Relaxed structures from a DFT study of the etch step (*Si)2(*SiH)SiH + HBr(g) → (*Si)2SiHBr + *SiH2 (HBr breaking the Si-Si dimer bond) on Si(100)-(2×1), with one H on each dimer atom

They can include metastable forms and reference structures, such as a clean host or a free molecule. Learned potentials proposed many of the starting structures, and made any amorphous part.

A slab (BrH25Si56), relaxed in r2SCAN+rVV10 with the first 32 atoms held:
82
Lattice="10.8715 0 0 0 10.8715 0 0 0 25" pbc="T T F"
H 0.806 0.806 6.005
H 6.239 0.804 6
H 1.912 1.912 6.005
H 7.35 1.914 6
H 3.524 3.524 6.005
H 8.957 3.522 6
H 4.63 4.63 6.005
H 10.068 4.632 6
H 0.804 6.239 6
H 6.242 6.242 6.005
H 7.348 7.348 6.005
H 1.914 7.35 6
H 3.522 8.957 6
H 8.959 8.959 6.005
H 4.632 10.068 6
H 10.066 10.066 6.005
Si 0 0 6.928
Si 5.436 0 6.928
Si 2.718 2.718 6.928
Si 8.154 2.718 6.928
Si 0 5.436 6.928
Si 5.436 5.436 6.928
Si 2.718 8.154 6.928
Si 8.154 8.154 6.928
Si 4.077 1.359 8.287
Si 9.513 1.359 8.287
Si 1.359 4.077 8.287
Si 6.795 4.077 8.287
Si 4.077 6.795 8.287
Si 9.513 6.795 8.287
Si 1.359 9.513 8.287
Si 6.795 9.513 8.287
Si 8.13 0.024 9.643
Si 5.459 2.695 9.644
Si 10.847 2.741 9.643
Si 8.176 5.412 9.643
Si 2.695 5.459 9.644
Si 0.024 8.13 9.643
Si 5.412 8.176 9.643
Si 2.742 10.847 9.643
Si 1.358 1.357 10.914
Si 4.078 4.078 10.918
Si 6.794 6.795 10.918
Si 9.513 9.513 10.916
Si 6.795 1.36 11.084
Si 9.512 4.077 11.084
Si 1.36 6.795 11.085
Si 4.076 9.511 11.084
Si 0 0 12.232
Si 2.715 2.718 12.228
Si 5.435 5.439 12.237
Si 8.154 8.154 12.23
Si 8.154 2.718 12.487
Si 10.87 5.436 12.484
Si 2.719 8.153 12.489
Si 5.438 10.868 12.483
Si 9.589 1.281 13.726
Si 3.993 1.427 13.717
Si 1.434 3.998 13.721
Si 6.724 4.16 13.729
Si 4.156 6.721 13.734
Si 9.435 6.873 13.722
Si 6.872 9.433 13.724
Si 1.281 9.589 13.726
Si 2.207 0.507 14.946
Si 0.506 2.212 14.945
Si 4.919 3.226 14.92
Si 3.216 4.931 14.944
Si 10.363 8.66 14.945
Si 8.66 10.363 14.944
Si 7.651 5.948 14.953
Si 5.946 7.65 14.956
H 2.592 0.131 16.338
H 0.13 2.592 16.338
H 5.296 2.826 16.317
H 2.835 5.291 16.34
H 8.05 5.563 16.338
H 5.568 8.047 16.342
H 10.741 8.281 16.338
H 8.281 10.743 16.337
H 5.374 4.228 17.606
Br 5.482 5.312 18.527

A slab (BrH25Si56), relaxed in r2SCAN+rVV10 with the first 32 atoms held:
82
Lattice="10.8715 0 0 0 10.8715 0 0 0 25" pbc="T T F"
H 0.806 0.806 6.005
H 6.239 0.804 6
H 1.912 1.912 6.005
H 7.35 1.914 6
H 3.524 3.524 6.005
H 8.957 3.522 6
H 4.63 4.63 6.005
H 10.068 4.632 6
H 0.804 6.239 6
H 6.242 6.242 6.005
H 7.348 7.348 6.005
H 1.914 7.35 6
H 3.522 8.957 6
H 8.959 8.959 6.005
H 4.632 10.068 6
H 10.066 10.066 6.005
Si 0 0 6.928
Si 5.436 0 6.928
Si 2.718 2.718 6.928
Si 8.154 2.718 6.928
Si 0 5.436 6.928
Si 5.436 5.436 6.928
Si 2.718 8.154 6.928
Si 8.154 8.154 6.928
Si 4.077 1.359 8.287
Si 9.513 1.359 8.287
Si 1.359 4.077 8.287
Si 6.795 4.077 8.287
Si 4.077 6.795 8.287
Si 9.513 6.795 8.287
Si 1.359 9.513 8.287
Si 6.795 9.513 8.287
Si 8.13 0.024 9.643
Si 5.459 2.696 9.644
Si 10.847 2.741 9.643
Si 8.176 5.412 9.643
Si 2.695 5.459 9.644
Si 0.024 8.13 9.643
Si 5.412 8.176 9.643
Si 2.742 10.847 9.643
Si 1.357 1.357 10.914
Si 4.079 4.079 10.919
Si 6.794 6.794 10.918
Si 9.513 9.513 10.915
Si 6.795 1.36 11.084
Si 9.512 4.077 11.084
Si 1.361 6.795 11.085
Si 4.076 9.511 11.084
Si 0 0 12.232
Si 2.715 2.717 12.227
Si 5.435 5.438 12.239
Si 8.154 8.155 12.229
Si 8.154 2.718 12.487
Si -0.001 5.436 12.483
Si 2.72 8.153 12.489
Si 5.438 10.869 12.483
Si 9.59 1.281 13.726
Si 3.994 1.428 13.717
Si 1.434 3.998 13.719
Si 6.724 4.159 13.731
Si 4.156 6.721 13.737
Si 9.435 6.873 13.721
Si 6.872 9.432 13.723
Si 1.28 9.589 13.726
Si 2.207 0.507 14.945
Si 0.506 2.212 14.944
Si 4.918 3.226 14.922
Si 3.214 4.93 14.946
Si 10.363 8.659 14.944
Si 8.66 10.363 14.943
Si 7.653 5.948 14.954
Si 5.948 7.65 14.956
H 2.592 0.131 16.338
H 0.13 2.593 16.337
H 5.292 2.82 16.319
H 2.824 5.292 16.339
H 8.057 5.566 16.337
H 5.572 8.051 16.342
H 10.741 8.28 16.337
H 8.28 10.742 16.336
H 5.398 4.11 17.682
Br 5.455 5.324 18.432

A slab (BrH25Si56), relaxed in r2SCAN+rVV10 with the first 32 atoms held:
82
Lattice="10.8715 0 0 0 10.8715 0 0 0 25" pbc="T T F"
H 0.806 0.806 6.005
H 6.239 0.804 6
H 1.912 1.912 6.005
H 7.35 1.914 6
H 3.524 3.524 6.005
H 8.957 3.522 6
H 4.63 4.63 6.005
H 10.068 4.632 6
H 0.804 6.239 6
H 6.242 6.242 6.005
H 7.348 7.348 6.005
H 1.914 7.35 6
H 3.522 8.957 6
H 8.959 8.959 6.005
H 4.632 10.068 6
H 10.066 10.066 6.005
Si 0 0 6.928
Si 5.436 0 6.928
Si 2.718 2.718 6.928
Si 8.154 2.718 6.928
Si 0 5.436 6.928
Si 5.436 5.436 6.928
Si 2.718 8.154 6.928
Si 8.154 8.154 6.928
Si 4.077 1.359 8.287
Si 9.513 1.359 8.287
Si 1.359 4.077 8.287
Si 6.795 4.077 8.287
Si 4.077 6.795 8.287
Si 9.513 6.795 8.287
Si 1.359 9.513 8.287
Si 6.795 9.513 8.287
Si 8.131 0.022 9.642
Si 5.462 2.692 9.646
Si 10.868 2.734 9.642
Si 8.157 5.421 9.643
Si 2.692 5.461 9.645
Si 0.023 8.13 9.644
Si 5.42 8.158 9.642
Si 2.733 10.869 9.643
Si 4.076 4.077 10.916
Si 9.512 9.513 10.917
Si 1.385 1.388 10.963
Si 9.513 4.077 11.035
Si 6.766 6.769 10.963
Si 4.077 9.513 11.036
Si 6.799 1.355 11.085
Si 1.357 6.796 11.087
Si 0.004 0.005 12.232
Si 8.148 8.149 12.232
Si 2.764 2.757 12.302
Si 5.396 5.389 12.301
Si 8.188 2.727 12.449
Si 5.426 10.838 12.449
Si 10.839 5.425 12.452
Si 2.728 8.187 12.452
Si 9.594 1.287 13.718
Si 4.034 1.388 13.729
Si 1.386 4.014 13.736
Si 6.765 4.12 13.728
Si 4.139 6.767 13.735
Si 9.432 6.87 13.719
Si 6.866 9.431 13.718
Si 1.283 9.593 13.719
Si 10.357 8.668 14.93
Si 8.656 10.368 14.929
Si 2.216 0.5 14.95
Si 0.504 2.202 14.963
Si 5.531 2.622 15.047
Si 2.478 5.675 14.991
Si 7.652 5.937 14.95
Si 5.951 7.649 14.963
H 1.431 6.722 15.172
H 6.502 1.652 15.635
H 4.846 3.309 16.169
H 2.583 0.115 16.345
H 8.037 5.569 16.345
H 10.718 8.307 16.331
H 8.289 10.736 16.327
H 0.119 2.571 16.356
H 5.581 8.034 16.356
Br 2.996 5.16 17.11

A slab (BrH25Si56), relaxed in r2SCAN+rVV10 with the first 32 atoms held:
82
Lattice="10.8715 0 0 0 10.8715 0 0 0 25" pbc="T T F"
H 0.806 0.806 6.006
H 6.239 0.804 6
H 1.912 1.912 6.006
H 7.35 1.914 6
H 3.524 3.524 6.006
H 8.957 3.522 6
H 4.63 4.63 6.006
H 10.068 4.632 6
H 0.804 6.239 6
H 6.242 6.242 6.006
H 7.348 7.348 6.006
H 1.914 7.35 6
H 3.522 8.957 6
H 8.959 8.959 6.006
H 4.632 10.068 6
H 10.066 10.066 6.006
Si 0 0 6.928
Si 5.436 0 6.928
Si 2.718 2.718 6.928
Si 8.154 2.718 6.928
Si 0 5.436 6.928
Si 5.436 5.436 6.928
Si 2.718 8.154 6.928
Si 8.154 8.154 6.928
Si 4.077 1.359 8.287
Si 9.513 1.359 8.287
Si 1.359 4.077 8.287
Si 6.795 4.077 8.287
Si 4.077 6.795 8.287
Si 9.513 6.795 8.287
Si 1.359 9.513 8.287
Si 6.795 9.513 8.287
Si 8.131 0.023 9.642
Si 5.462 2.692 9.646
Si 10.868 2.734 9.643
Si 8.157 5.421 9.643
Si 2.692 5.462 9.646
Si 0.023 8.131 9.644
Si 5.42 8.157 9.642
Si 2.733 10.869 9.643
Si 4.076 4.077 10.917
Si 9.512 9.513 10.917
Si 1.385 1.388 10.964
Si 9.513 4.077 11.036
Si 6.767 6.768 10.963
Si 4.077 9.513 11.036
Si 6.799 1.355 11.086
Si 1.357 6.797 11.087
Si 0.004 0.006 12.233
Si 8.148 8.149 12.233
Si 2.764 2.758 12.302
Si 5.396 5.389 12.302
Si 8.188 2.729 12.449
Si 5.425 10.838 12.449
Si 10.839 5.425 12.452
Si 2.728 8.187 12.451
Si 9.593 1.288 13.719
Si 4.033 1.389 13.73
Si 1.386 4.014 13.735
Si 6.765 4.121 13.73
Si 4.139 6.768 13.734
Si 9.431 6.87 13.72
Si 6.866 9.432 13.719
Si 1.284 9.594 13.719
Si 10.357 8.668 14.93
Si 8.658 10.368 14.929
Si 2.216 0.501 14.952
Si 0.504 2.203 14.964
Si 5.549 2.605 15.046
Si 2.484 5.67 14.993
Si 7.652 5.938 14.952
Si 5.95 7.65 14.963
H 1.439 6.714 15.195
H 6.535 1.62 15.582
H 4.895 3.259 16.204
H 2.582 0.116 16.346
H 8.036 5.571 16.346
H 10.719 8.306 16.332
H 8.292 10.734 16.328
H 0.119 2.573 16.356
H 5.58 8.034 16.355
Br 3.027 5.13 17.099
